Relaxed structures: amorphous Si62B18H15C5 at 2.402 g/cm³

A learned potential made each cell by melting and quenching, and DFT then relaxed it at 0 K.

A cell of the glass, at a fixed density (B21C6H17Si71), relaxed in r2SCAN+rVV10:
115
Lattice="11.689 0 0 0 11.689 0 0 0 11.689" pbc="T T T"
Si 0.174 0.253 0.021
Si 2.311 1.206 0.116
Si 9.899 5.399 0.177
Si 0.839 9.707 0.305
Si 6.747 7.832 0.475
Si 3.041 8.819 0.567
Si 5.207 9.685 0.586
H 0.962 6.096 0.705
C 10.212 3.716 0.961
B 8.557 8.608 1.045
Si 7.821 11.516 0.997
B 8.809 2.825 1.145
C 8.866 10.013 1.495
Si 3.362 4.94 1.629
B 1.502 5.776 1.745
C 8.825 1.271 1.8
Si 9.563 7.086 1.781
H 11.083 7.641 1.918
Si 10.549 0.479 1.974
B 2.403 1.383 2.114
Si 5.625 2.285 2.169
Si 6.536 6.073 2.152
B 6.078 10.642 2.15
Si 2.804 7.262 2.276
Si 11.416 9.2 2.268
Si 7.416 3.829 2.357
C 10.013 10.373 2.426
Si 11.189 3.715 2.541
B 4.567 6.294 2.55
Si 7.411 9.291 2.678
H 2.412 10.139 2.742
Si 3.518 2.892 2.835
Si 0.615 1.735 2.928
C 0.606 5.174 2.902
B 6.138 0.477 3.051
Si 3.078 11.574 3.244
H 11.598 5.956 3.28
B 4.963 10.967 3.455
Si 8.044 0.938 3.558
B 9.061 6.448 3.612
B 7.543 7.386 3.642
H 10.214 3.588 3.678
H 9.077 5.26 3.731
H 1.202 4.894 3.783
Si 2.509 8.922 3.876
Si 5.484 7.181 4.076
Si 9.158 10.581 4.139
Si 7.806 3.06 4.527
Si 0.312 8.91 4.472
B 7.975 8.896 4.602
Si 4.642 9.282 4.705
Si 10.618 6.951 5.001
B 8.584 7.375 5.05
Si 0.931 2.106 5.234
Si 3.617 3.112 5.158
H 7.04 9.287 5.243
H 2.123 6.208 5.293
Si 1.983 11.657 5.345
Si 5.744 11.66 5.255
Si 5.819 3.595 5.605
Si 10.816 10.614 5.788
Si 5.702 5.844 5.935
Si 3.916 1.03 6.186
B 2.033 3.769 6.211
Si 10.812 4.878 6.246
Si 9.278 3.098 6.349
Si 10.851 1.294 6.407
B 2.235 5.771 6.415
H 8.039 10.728 6.531
H 8.143 1.772 6.563
Si 7.742 6.606 6.726
H 1.296 8.914 6.666
B 6.942 11.167 6.772
Si 11.599 7.936 6.926
Si 4.147 8.886 7.012
B 1.024 4.727 7.139
Si 2.21 10.213 7.152
Si 3.931 6.441 7.277
B 1.041 6.424 7.614
B 10.684 9.596 7.604
H 9.447 9.657 7.634
Si 7.338 1.179 7.714
Si 7.863 4.383 7.836
Si 5.911 3.009 7.864
Si 5.949 9.957 8.069
B 11.526 5.275 8.154
Si 0.491 1.162 8.293
Si 1.837 3.027 8.334
Si 3.913 1.928 8.371
Si 9.694 5.907 8.379
Si 7.318 8.136 8.456
B 1.196 10.993 8.671
C 11.447 10.267 8.841
Si 9.565 8.192 8.92
H 3.597 8.982 9.312
H 10.7 10.93 9.318
Si 1.28 7.139 9.467
Si 4.52 6.007 9.574
H 1.902 11.018 9.662
Si 8.423 1.148 9.764
Si 10.714 1.407 10.026
Si 6.646 6.7 10.119
Si 11.499 8.853 10.064
Si 8.205 5 10.249
Si 11.578 5.452 10.222
Si 3.306 7.836 10.23
Si 5.771 10.784 10.266
Si 4.218 0.813 10.438
H 8.313 10.286 10.486
Si 1.945 3.291 10.731
B 7.65 11.282 10.709
Si 7.7 2.885 11.078
Si 11.329 3.302 11.188
Si 3.971 4.36 11.154
Si 5.421 2.525 11.495

A cell of the glass, at a fixed density (B19C5H17Si68), relaxed in r2SCAN+rVV10:
109
Lattice="11.4867 0 0 0 11.4867 0 0 0 11.4867" pbc="T T T"
H 1.937 0.136 0.097
C 3.002 11.374 0.134
Si 0.595 3.093 0.288
Si 9.882 4.959 0.394
Si 6.386 6.321 0.434
B 6.705 4.371 0.795
Si 6.122 10.034 0.803
Si 1.055 6.192 0.881
Si 3.975 7.568 0.855
Si 8.442 10.307 0.899
Si 3.26 5.389 1.138
H 11.276 9.499 1.098
H 3.173 10.876 1.093
H 0.061 0.098 1.307
C 0.06 4.652 1.292
B 8.141 5.351 1.342
H 8.719 7.84 1.315
Si 7.979 1.042 1.45
H 1.503 9.498 1.465
B 7.875 7.051 1.626
Si 4.172 2.105 1.655
Si 0.628 1.351 1.829
C 0.526 9.189 1.85
Si 5.82 0.543 1.976
Si 5.132 4.204 2.047
Si 6.178 8.063 2.007
B 0.326 7.658 2.059
H 10.674 7.306 2.274
B 7.392 4.35 2.507
H 0.319 9.778 2.747
B 0.083 4.354 2.874
B 7.955 5.965 2.98
Si 3.415 8.383 2.99
Si 2.592 1.129 3.055
H 7.687 3.365 3.106
Si 9.019 10.06 3.143
Si 10.9 2.457 3.397
Si 2.053 4.84 3.43
Si 9.069 1.019 3.471
Si 6.057 5.457 3.848
Si 3.347 10.559 3.852
Si 1.764 7.092 4.104
H 0.007 11.046 4.136
Si 11.187 5.841 4.226
Si 5.364 7.734 4.177
Si 6.93 9.595 4.19
Si 5.501 11.426 4.17
Si 9.077 6.806 4.419
B 9.666 8.78 4.554
Si 2.559 1.866 5.307
Si 8.053 2.111 5.268
B 0.193 10.68 5.267
Si 0.216 1.627 5.403
Si 3.14 4.091 5.362
Si 2.102 10.137 5.785
B 10.542 9.419 5.852
Si 5.224 4.896 5.954
Si 5.988 1.241 6.143
Si 8.287 9.661 6.084
Si 2.549 7.85 6.347
Si 11.273 5.053 6.441
Si 10.023 3.032 6.629
Si 8.239 6.27 6.559
Si 4.767 7.072 6.763
H 5.285 10.15 6.83
Si 3.222 0.355 6.923
Si 8.367 0.406 6.935
Si 10.647 11.404 6.891
Si 1.851 4.468 7.248
Si 6.937 8.101 7.173
B 5.111 11.291 7.199
Si 8.048 4.107 7.441
Si 5.89 3.235 7.466
Si 11.067 8.661 7.683
Si 10.142 6.558 7.826
H 9.383 10.439 8.289
B 0.113 0.11 8.632
Si 11.123 2.142 8.564
B 1.442 3.039 8.601
Si 1.658 7.992 8.561
B 1.781 11.404 8.726
B 10.48 10.187 8.758
H 2.318 10.352 8.916
Si 5.444 0.146 9.111
Si 2.78 1.547 9.056
Si 4.511 6.39 9.053
B 1.83 4.656 9.234
Si 7.717 0.521 9.273
Si 7.314 8.687 9.362
Si 8.08 4.609 9.747
Si 6.75 6.531 9.715
Si 5.311 3.169 9.801
C 4.458 1.507 9.955
Si 0.937 6.263 9.963
Si 3.523 8.232 10.088
Si 5.369 9.634 10.149
Si 8.96 10.203 10.14
B 1.855 3.302 10.211
Si 10.069 6.488 10.168
B 11.069 10.893 10.188
Si 3.582 4.619 10.382
Si 10.064 2.968 10.478
H 9.965 7.919 10.596
H 10.51 0.251 10.839
H 0.361 10.192 10.768
H 3.123 10.63 10.827
Si 8.014 2.103 10.946
C 6.862 3.573 10.853
B 3.893 1.169 11.374

A cell of the glass, at a fixed density (B20C6H16Si68), relaxed in r2SCAN+rVV10:
110
Lattice="11.5247 0 0 0 11.5247 0 0 0 11.5247" pbc="T T T"
Si 9.68 9.918 0.04
B 2.353 2.428 0.158
Si 6.076 2.885 0.16
H 2.175 1.243 0.301
Si 2.985 6.904 0.533
Si 8.888 7.73 0.469
H 5.238 10.588 0.528
Si 10.936 4.557 0.593
Si 0.841 7.813 0.594
B 4.189 11.237 0.593
Si 7.285 0.987 0.687
B 1.254 9.834 0.678
B 9.254 1.935 0.799
H 4.472 0.762 1.153
Si 5.9 4.965 1.244
Si 11.433 11.284 1.326
B 3.158 3.214 1.437
B 9.43 3.617 1.486
Si 6.149 8.511 1.539
B 2.987 10.325 1.45
Si 3.594 5.102 1.848
Si 1.194 3.339 1.887
Si 3.901 8.598 1.903
B 9.569 10.745 1.931
B 8.878 0.758 2.093
B 1.523 10.094 2.297
B 9.808 2.18 2.437
Si 6.962 6.628 2.694
Si 0.076 7.054 2.723
H 10.211 10.103 2.835
Si 9.27 7.506 2.873
Si 6.951 0.542 3.006
Si 0.22 1.528 3.025
Si 2.468 0.161 3.167
Si 3.315 2.329 3.195
B 9.093 9.496 3.267
Si 7.119 9.762 3.291
Si 8.729 3.691 3.366
Si 6.483 4.049 3.411
Si 0.616 4.906 3.547
B 8.696 1.583 3.629
Si 3.056 7.84 3.897
Si 0.968 8.881 3.873
Si 5.477 2.037 3.969
Si 3.682 5.623 4.15
H 9.481 9.745 4.402
Si 5.969 5.923 4.666
Si 10.203 4.711 4.829
Si 2.367 3.834 4.857
Si 9.26 6.88 5.207
Si 6.079 9.034 5.332
Si 0.229 0.923 5.399
Si 9.344 1.199 5.43
Si 2.635 11.181 5.428
Si 3.766 9.001 5.741
H 1.449 6.739 5.857
Si 0.385 9.939 5.989
Si 5.447 1.553 6.254
H 4.774 4.274 6.277
Si 7.493 5.96 6.422
Si 9.681 9.014 6.41
H 0.134 5.732 6.5
Si 10.223 3.13 6.567
Si 3.171 1.559 6.742
C 2.138 3.233 6.655
C 0.847 6.524 6.743
Si 6.082 10.906 6.695
Si 8.416 11.03 6.696
B 0.708 2.395 6.933
H 0.272 7.411 7.017
B 4.23 4.89 7.161
Si 4.218 7.076 7.151
Si 6.446 7.82 7.369
Si 8.219 4.083 7.639
C 2.789 4.318 7.655
Si 6.727 2.373 8.038
H 5.056 5.09 8.061
Si 1.858 5.914 8.159
Si 1.41 9.791 8.209
H 10.417 6.018 8.333
C 0.712 1.629 8.387
H 4.01 9.375 8.468
Si 2.217 0.463 8.595
Si 8.478 0.817 8.605
Si 9.278 8.369 8.633
C 3.194 7.14 8.69
Si 5.233 10.336 8.841
H 0.091 3.816 8.966
B 2.845 8.606 9.043
Si 10.738 0.823 9.152
B 9.801 6.523 9.24
B 0.807 2.9 9.296
H 1 5.724 9.354
Si 10.835 9.997 9.436
Si 3.254 3.974 9.493
Si 7.062 8.995 9.644
Si 5.023 2.429 9.682
Si 8.318 5.205 9.677
Si 3.996 6.155 10.085
Si 3.993 0.342 10.189
H 2.95 9.011 10.179
C 1.852 3.204 10.408
Si 7.948 11.078 10.475
Si 6.311 6.172 10.658
Si 10.678 6.624 11.032
H 1.567 10.391 11.193
Si 10.939 1.513 11.346
B 6.996 7.91 11.345
B 0.616 3.17 11.388
Si 8.249 3.626 11.429

A cell of the glass, at a fixed density (B21C5H17Si70), relaxed in r2SCAN+rVV10:
113
Lattice="11.621 0 0 0 11.621 0 0 0 11.621" pbc="T T T"
Si 11.6 0.045 0.143
Si 10.877 9.503 0.447
B 6.873 0.884 0.485
H 5 2.612 0.562
Si 3.694 0.173 0.7
B 5.242 1.459 0.803
Si 4.785 5.843 0.937
Si 5.641 8.089 0.985
Si 8.178 4.211 1.105
Si 2.348 7.625 1.434
Si 8.924 8.944 1.511
Si 1.863 3.536 1.667
Si 1.678 11.24 1.707
H 8.811 1.678 1.927
Si 11.288 2.632 1.938
B 6.168 0.816 2.038
Si 10.802 6.198 2.047
B 7.89 0.937 2.13
Si 0.78 9.124 2.151
Si 6.321 4.768 2.253
Si 2.9 5.557 2.305
Si 9.756 4.113 2.826
Si 8.322 10.75 2.752
Si 3.2 2.525 3.222
Si 9.35 7.508 3.282
Si 5.687 8.033 3.301
Si 3.433 8.473 3.32
B 5.63 0.065 3.353
B 6.768 1.533 3.411
Si 5.479 3.043 3.571
Si 7.275 6.422 3.589
Si 2.139 0.578 3.73
Si 11.545 1.199 3.783
Si 0.214 5.282 3.828
Si 10.303 10.872 3.964
H 2.451 7.723 4.151
Si 6.579 9.903 4.201
Si 0.095 9.107 4.454
Si 3.314 10.427 4.579
C 5.111 11.143 4.607
Si 1.75 3.734 4.651
Si 3.391 5.36 4.697
Si 7.892 1.694 4.98
H 9.844 5.654 4.968
B 10.534 7.594 5.04
Si 8.956 3.731 5.102
C 10.846 6.011 5.269
Si 5.308 4.263 5.509
H 3.024 6.547 5.466
Si 7.293 5.373 5.597
H 4.815 1.546 5.726
Si 0.212 2.409 5.778
B 5.076 0.38 5.943
Si 9.295 11.577 5.887
H 3.728 8.232 6.064
Si 7.705 9.767 6.193
Si 1.515 10.01 6.15
B 10.436 3.729 6.482
C 11.042 5.267 6.61
Si 9.423 8.163 6.61
Si 1.672 0.679 6.674
Si 6.945 0.485 6.766
H 5.105 3.532 6.783
H 3.045 2.919 6.9
H 0.473 5.234 6.905
H 1.803 6.372 7.107
B 3.502 8.222 7.231
H 3.041 4.638 7.349
H 10.538 5.831 7.416
Si 7.774 6.676 7.426
Si 3.905 0.042 7.527
H 4.893 6.111 7.502
C 2.812 3.633 7.688
B 1.997 8.893 7.806
H 1.757 3.561 7.948
B 2.34 7.052 7.905
Si 6.667 8.671 7.933
B 4.242 6.93 8.078
Si 10.112 11.524 8.054
Si 9.38 3.275 8.163
B 3.527 9.759 8.222
B 4.793 8.568 8.334
Si 0.403 1.032 8.543
Si 8.252 1.194 8.587
H 3.429 3.393 8.551
Si 9.883 9.254 8.636
Si 7.894 4.906 8.954
Si 4.991 1.286 9.303
B 1.35 7.96 9.254
B 2.298 9.503 9.447
Si 11.243 3.035 9.515
B 3.526 6.148 9.53
C 1.985 6.46 9.521
B 4.643 7.502 9.664
Si 6.227 3.4 9.788
B 4.074 9.208 9.8
Si 7.864 9.317 9.788
Si 1.386 11.215 10.011
Si 0.899 4.949 10.181
H 5.65 7.163 10.202
Si 11.212 8.172 10.175
Si 7.293 11.505 10.303
Si 2.906 1.272 10.41
Si 4.371 4.658 10.591
Si 2.84 7.838 10.758
Si 8.562 5.741 11.044
B 5.513 0.303 11.109
Si 2.457 3.456 11.099
Si 7.94 2.397 11.337
Si 10.836 6.122 11.294
Si 4.873 9.981 11.404
Si 10.389 2.031 11.453
Si 7.677 7.842 11.56

A cell of the glass, at a fixed density (B19C6H17Si69), relaxed in r2SCAN+rVV10:
111
Lattice="11.5563 0 0 0 11.5563 0 0 0 11.5563" pbc="T T T"
Si 4.749 0.924 0.227
Si 2.314 9.722 0.266
H 8.81 4.475 0.526
C 1.437 5.443 0.635
Si 6.345 9.035 0.656
B 4.991 4.532 0.763
H 3.298 7.021 0.817
B 2.695 4.585 0.888
Si 10.646 11.237 1.001
Si 1.755 2.014 1.137
Si 11.175 2.899 1.155
Si 0.94 8.183 1.189
H 5.281 3.503 1.343
C 5.691 5.84 1.251
B 2.271 6.669 1.348
Si 7.772 1.534 1.503
Si 11.399 5.146 1.546
C 9.999 6.517 1.54
Si 4.222 9.586 1.563
H 4.907 6.482 1.678
H 2.94 4.177 2.002
B 10.696 7.861 2.106
Si 4.545 0.171 2.387
Si 9.83 9.618 2.377
Si 9.955 1.487 2.5
Si 6.994 5.507 2.546
Si 7.537 9.554 2.539
B 8.869 6.283 2.637
Si 7.074 3.251 2.897
Si 6.749 0.103 3.031
Si 2.509 1.022 3.114
Si 2.411 6.764 3.414
Si 3.335 9.004 3.636
H 5.865 2.838 3.655
Si 1.546 10.505 3.657
Si 0.432 5.297 3.782
Si 8.017 7.725 3.847
Si 0.237 7.755 3.777
Si 9.109 3.087 4.095
H 3.879 4.188 4.072
Si 9.668 5.315 4.156
Si 10.039 11.335 4.202
H 5.642 9.83 4.623
Si 6.408 6.273 4.703
B 2.673 2.006 4.836
B 3.451 3.601 5.019
B 0.146 10.292 5.041
Si 7.774 0.308 5.073
Si 1.396 3.665 5.129
B 4.613 9.427 5.108
H 5.22 1.759 5.169
B 11.381 8.671 5.435
B 4.222 2.174 5.667
Si 2.91 6.443 5.76
Si 9.41 8.394 5.765
Si 8.372 6.008 5.922
Si 4.92 7.602 5.884
B 11.325 0.103 6.089
Si 8.508 2.285 6.116
Si 1.125 1.528 6.209
B 3.109 1.054 6.322
B 2.757 4.556 6.392
H 10.835 5.576 6.387
Si 3.705 10.664 6.412
H 5.284 4.38 6.521
B 4.294 3.726 6.56
Si 1.207 7.75 6.605
Si 8.259 10.292 6.694
H 6.312 1.633 7.134
Si 9.676 0.574 7.189
B 4.224 2.192 7.445
Si 1.285 3.44 7.602
Si 8.071 4.333 7.573
Si 11.309 6.282 7.626
H 6.605 4.361 7.786
Si 2.278 9.417 7.752
Si 0.451 10.777 7.856
C 5.612 1.588 7.996
B 3.291 3.835 8.008
Si 5.962 7.624 7.972
Si 9.611 7.765 8.07
Si 5.144 11.345 8.091
Si 6.773 9.755 8.396
Si 7.855 6.511 8.789
H 7.475 2.66 8.918
Si 2.8 1.885 8.988
Si 11.415 4.508 9.071
B 6.336 2.295 9.247
Si 10.655 9.494 9.248
Si 0.713 0.932 9.39
Si 9.96 1.415 9.351
Si 9.256 3.681 9.51
Si 3.447 5.176 9.626
H 5.757 3.251 9.715
Si 4.636 7.17 9.761
Si 3.198 9.014 9.836
Si 3.838 11.28 10.006
Si 1.272 5.797 10.363
Si 11.531 7.788 10.561
Si 7.252 10.431 10.573
Si 9.48 11.003 10.589
C 7.922 6.279 10.658
Si 6.848 1.149 10.896
B 8.234 4.633 11.024
Si 3.378 2.623 11.14
H 7.174 4.046 11.073
C 3.829 4.403 11.314
H 10.619 2.582 11.358
Si 9.528 6.789 11.358
Si 6.304 6.89 11.412
Si 1.14 0.113 11.534

A cell of the glass, at a fixed density (B21C6H17Si71), relaxed in r2SCAN+rVV10:
115
Lattice="11.689 0 0 0 11.689 0 0 0 11.689" pbc="T T T"
B 1.468 0.308 0.116
B 0.935 10.407 0.056
Si 7.784 1.06 0.264
Si 3.081 8.352 0.318
Si 10.273 10.423 0.332
H 2.235 3.082 0.405
Si 8.03 3.351 0.522
Si 5.181 11.071 0.544
Si 8.48 8.824 0.594
H 5.326 3.075 0.684
H 1.004 4.669 0.67
H 5.234 6.135 0.696
Si 10.295 3.692 0.796
C 1.249 5.729 0.755
H 1.826 7.832 0.891
Si 2.959 10.575 0.936
B 11.65 6.68 1.003
Si 5.109 7.566 1.089
Si 10.688 1.482 1.286
C 0.09 10.045 1.415
C 0.822 0.846 1.493
Si 8.191 6.674 1.517
H 1.952 5.813 1.588
H 1.322 1.668 2.003
Si 10.226 5.663 2.003
Si 6.507 0.385 2.14
H 3.491 2.279 2.101
H 4.591 4.178 2.062
Si 0.228 8.306 2.168
H 0.451 3.749 2.332
B 0.309 11.325 2.339
B 4.315 2.816 2.78
Si 7.546 3.105 2.764
H 2.813 4.909 2.778
C 5.545 7.697 2.898
B 5.828 2.021 2.975
B 3.932 4.601 3.028
Si 8.46 9.061 3.006
B 7.1 7.412 3.094
Si 9.454 1.693 3.244
H 1.818 3.097 3.211
Si 3.16 9.986 3.211
C 0.828 3.523 3.325
Si 4.19 6.662 3.628
Si 2.134 7.895 3.57
Si 8.207 11.342 3.552
H 0.92 4.462 3.88
Si 10.422 8.296 3.945
Si 5.261 9.262 3.888
Si 11.448 2.348 4.298
Si 9.978 6.038 4.279
Si 0.295 0.084 4.369
B 4.85 2.126 4.374
B 3.837 3.529 4.366
Si 6.862 4.551 4.381
B 4.832 4.958 4.491
B 6.526 2.436 4.557
Si 7.786 6.538 4.829
H 2.807 3.447 4.95
Si 2.446 11.194 4.997
B 5.356 3.485 5.316
Si 6.983 9.953 5.397
Si 7.603 1.023 5.469
Si 4.111 0.867 5.693
B 4.383 6.251 5.66
Si 1.857 7.589 5.892
Si 4.51 8.33 5.943
Si 9.999 8.964 6.15
H 2.191 4.959 6.178
Si 11.143 3.077 6.42
Si 10.442 5.305 6.428
Si 10.834 11.131 6.353
B 2.83 5.918 6.52
B 8.076 8.723 6.624
Si 9.536 1.373 6.72
B 7.308 7.15 6.706
Si 5.946 11.552 6.685
Si 2.543 9.712 6.779
B 5.591 6.903 6.864
Si 11.496 7.342 6.991
B 4.461 5.569 7.205
Si 5.148 3.662 7.259
Si 3.539 1.983 7.613
Si 8.425 5.692 7.59
Si 1.363 2.765 7.694
Si 0.758 10.865 8.028
Si 7.209 3.809 8.319
Si 2.643 6.051 8.521
Si 7.929 9.503 8.498
Si 8.447 1.829 8.662
Si 3.855 9.978 8.697
Si 7.023 0.03 8.751
Si 5.013 6.621 8.941
Si 0.796 1.159 9.246
Si 0.617 7.395 9.175
Si 5.849 8.813 9.334
Si 1.355 4.265 9.407
Si 3.487 0.5 9.481
Si 2.793 8.168 9.719
Si 9.343 5.585 9.757
Si 10.305 1.559 10.026
Si 5.91 4.758 10.037
Si 0.357 9.66 9.961
Si 9.699 8.979 10.148
H 2.571 3.658 10.231
Si 10.855 3.889 10.27
Si 5.672 0.841 10.488
C 2.132 1.176 10.621
Si 10.802 6.997 10.869
Si 4.734 2.965 11.015
B 2.687 2.616 11.087
Si 7.633 5.431 11.343
H 1.826 5.967 11.537
B 9.653 0.514 11.589
Si 6.281 9.146 11.588
